Relaxed structures: Fm-3m Pt(100) on Pnnm NiSb2(110)

4 cells of Pt(100) on 1 of NiSb2(110), with [001] along [001]; the film is strained by +3.5% and −2.2% in the plane and −0.5% along its normal. The learned potential PET-MAD placed the film on the substrate, for up to three pairs of terminations. DFT then relaxed up to 6 Å on each side of the interface, with the rest of the substrate held and the rest of the film rigid, and the same atoms of each slab alone.

The interface (6 Ni, 24 Pt and 12 Sb atoms), relaxed in r2SCAN+rVV10:
42
Lattice="3.848 0 0 0 8.1468 0 0 0 35.84" pbc="T T F"
Sb 1.922 3.24 6.845
Ni 3.845 1.693 7.428
Ni 1.923 5.647 7.509
Sb 1.922 0.03 7.695
Sb 0 5.512 8.988
Sb 0 2.738 9.651
Sb 1.924 0.013 10.598
Ni 1.923 2.477 11.316
Ni 0 6.568 11.287
Sb 1.924 4.962 11.861
Sb 0 2.183 12.931
Sb 0.002 7.517 13.628
Sb 1.93 4.932 14.787
Ni 0.007 3.287 15.18
Ni 1.926 7.369 15.335
Sb 1.932 1.684 15.519
Sb 0.022 7.327 17.369
Sb 0.018 3.346 17.625
Pt 0.022 1.201 19.173
Pt 0.022 5.417 19.228
Pt 1.946 7.388 19.234
Pt 1.944 3.302 19.35
Pt 0.022 7.408 21.247
Pt 1.946 1.264 21.262
Pt 0.021 3.314 21.272
Pt 1.946 5.375 21.278
Pt 0.022 1.29 23.217
Pt 1.946 3.327 23.208
Pt 0.022 5.361 23.214
Pt 1.946 7.399 23.211
Pt 1.946 1.292 25.137
Pt 0.022 3.329 25.137
Pt 1.946 5.365 25.137
Pt 0.022 7.402 25.137
Pt 0.024 1.289 27.086
Pt 1.948 3.326 27.086
Pt 0.024 5.363 27.086
Pt 1.948 7.399 27.086
Pt 1.949 1.289 28.986
Pt 0.025 3.326 28.986
Pt 1.949 5.362 28.986
Pt 0.025 7.399 28.986

The slab of Pnnm NiSb2(110) alone (6 Ni and 12 Sb atoms), relaxed in r2SCAN+rVV10:
18
Lattice="3.848 0 0 0 8.1468 0 0 0 24" pbc="T T F"
Sb 1.922 3.24 6.666
Ni 3.845 1.693 7.248
Ni 1.923 5.647 7.329
Sb 1.922 0.03 7.515
Sb 0 5.512 8.809
Sb 0 2.738 9.471
Sb 1.924 0.013 10.418
Ni 1.923 2.477 11.136
Ni 0 6.568 11.107
Sb 1.924 4.962 11.681
Sb 3.847 2.256 12.821
Sb 3.847 7.601 13.412
Sb 1.923 4.918 14.706
Ni 3.847 3.323 15.048
Ni 1.923 7.438 15.002
Sb 1.923 1.793 15.839
Sb 3.847 7.319 16.68
Sb 0 4.369 17.312

The strained slab of Fm-3m Pt(100) alone (24 Pt atoms), relaxed in r2SCAN+rVV10:
24
Lattice="3.848 0 0 0 8.1468 0 0 0 23.04" pbc="T T F"
Pt 0.029 1.319 6.744
Pt 1.952 3.356 6.744
Pt 0.028 5.392 6.744
Pt 1.952 7.429 6.744
Pt 1.952 1.319 8.622
Pt 0.028 3.356 8.622
Pt 1.952 5.392 8.622
Pt 0.028 7.429 8.622
Pt 0.028 1.319 10.549
Pt 1.952 3.356 10.549
Pt 0.028 5.393 10.549
Pt 1.952 7.429 10.549
Pt 1.952 1.319 12.492
Pt 0.028 3.356 12.492
Pt 1.952 5.392 12.492
Pt 0.028 7.429 12.492
Pt 0.03 1.316 14.441
Pt 1.954 3.353 14.441
Pt 0.03 5.39 14.441
Pt 1.954 7.426 14.441
Pt 1.955 1.316 16.341
Pt 0.031 3.353 16.341
Pt 1.955 5.389 16.341
Pt 0.031 7.426 16.341

The interface (6 Ni, 24 Pt and 12 Sb atoms), relaxed in r2SCAN+rVV10:
42
Lattice="3.848 0 0 0 8.1468 0 0 0 35.84" pbc="T T F"
Sb 3.846 5.567 6.902
Sb 0 2.661 7.518
Sb 1.921 8.121 8.421
Ni 1.924 2.464 9.221
Ni 3.845 6.562 9.195
Sb 1.922 4.962 9.613
Sb 0.002 2.209 10.812
Sb 0 7.582 11.45
Sb 1.924 4.888 12.574
Ni 0 3.276 13.123
Ni 1.924 7.36 13.166
Sb 1.924 1.692 13.649
Sb 3.847 7.172 14.838
Sb 3.847 4.324 15.388
Sb 1.922 1.605 16.719
Ni 1.923 3.987 16.941
Ni 3.846 0.031 17.193
Sb 1.922 6.424 17.562
Pt 3.846 2.604 18.503
Pt 1.922 0.545 19.19
Pt 1.921 4.455 19.371
Pt 3.846 6.55 19.361
Pt 1.921 2.454 21.125
Pt 3.845 0.529 21.167
Pt 3.845 4.434 21.243
Pt 1.921 6.586 21.285
Pt 1.921 0.429 23.146
Pt 3.845 2.445 23.149
Pt 1.921 4.491 23.155
Pt 3.845 6.54 23.176
Pt 3.845 0.409 25.081
Pt 1.921 2.446 25.081
Pt 3.845 4.483 25.081
Pt 1.921 6.519 25.081
Pt 1.924 0.407 27.03
Pt 0 2.443 27.03
Pt 1.924 4.48 27.03
Pt 0 6.517 27.03
Pt 0.001 0.407 28.93
Pt 1.925 2.443 28.93
Pt 0.001 4.48 28.93
Pt 1.925 6.517 28.93

The slab of Pnnm NiSb2(110) alone (6 Ni and 12 Sb atoms), relaxed in r2SCAN+rVV10:
18
Lattice="3.848 0 0 0 8.1468 0 0 0 24" pbc="T T F"
Sb 3.846 5.567 6.659
Sb 0 2.661 7.275
Sb 1.921 8.121 8.178
Ni 1.924 2.464 8.978
Ni 3.845 6.562 8.951
Sb 1.922 4.962 9.37
Sb 0.002 2.209 10.569
Sb 0 7.582 11.206
Sb 1.924 4.888 12.331
Ni 0 3.28 12.909
Ni 1.924 7.364 12.868
Sb 1.924 1.7 13.555
Sb 0 7.092 14.525
Sb 0 4.294 15.217
Sb 1.923 1.708 16.501
Ni 3.847 0.068 16.707
Ni 1.924 4.236 16.695
Sb 1.923 6.66 17.278

The interface (6 Ni, 24 Pt and 12 Sb atoms), relaxed in r2SCAN+rVV10:
42
Lattice="3.848 0 0 0 8.1468 0 0 0 35.84" pbc="T T F"
Sb 3.847 2.185 6.836
Sb 1.924 8.062 7.667
Ni 1.925 2.378 8.502
Ni 0 6.499 8.528
Sb 1.924 4.88 8.818
Sb 0.003 2.205 10.104
Sb 3.847 7.58 10.725
Sb 1.925 4.877 11.737
Ni 0 3.283 12.393
Ni 1.924 7.357 12.393
Sb 1.924 1.681 12.957
Sb 3.847 7.188 14.146
Sb 3.843 4.393 14.599
Sb 1.92 1.597 15.835
Ni 1.917 4.093 16.207
Ni 3.845 0.063 16.444
Sb 1.921 6.532 17.127
Sb 3.839 3.582 17.737
Pt 3.832 5.885 19.146
Pt 3.829 1.619 19.343
Pt 1.904 7.916 19.3
Pt 1.911 3.832 19.514
Pt 1.906 1.699 21.346
Pt 1.906 5.872 21.311
Pt 3.829 7.825 21.29
Pt 3.832 3.793 21.387
Pt 3.831 1.75 23.281
Pt 1.907 3.786 23.284
Pt 3.83 5.805 23.289
Pt 1.906 7.852 23.259
Pt 1.907 1.739 25.204
Pt 3.831 3.776 25.204
Pt 1.907 5.812 25.204
Pt 3.831 7.849 25.204
Pt 3.833 1.737 27.153
Pt 1.909 3.773 27.153
Pt 3.833 5.81 27.153
Pt 1.909 7.847 27.153
Pt 1.91 1.736 29.053
Pt 3.834 3.773 29.053
Pt 1.91 5.81 29.053
Pt 3.834 7.846 29.053

The slab of Pnnm NiSb2(110) alone (6 Ni and 12 Sb atoms), relaxed in r2SCAN+rVV10:
18
Lattice="3.848 0 0 0 8.1468 0 0 0 25.6" pbc="T T F"
Sb 3.847 2.185 7.254
Sb 1.924 8.062 8.085
Ni 1.925 2.378 8.92
Ni 0 6.499 8.946
Sb 1.924 4.88 9.236
Sb 0.003 2.205 10.522
Sb 3.847 7.58 11.142
Sb 1.925 4.877 12.155
Ni 0 3.283 12.811
Ni 1.924 7.357 12.811
Sb 1.924 1.696 13.472
Sb 0 7.15 14.525
Sb 0 4.346 15.068
Sb 1.925 1.789 16.437
Ni 0 0.179 16.66
Ni 1.924 4.274 16.675
Sb 1.924 6.788 17.515
Sb 0 4.477 18.301
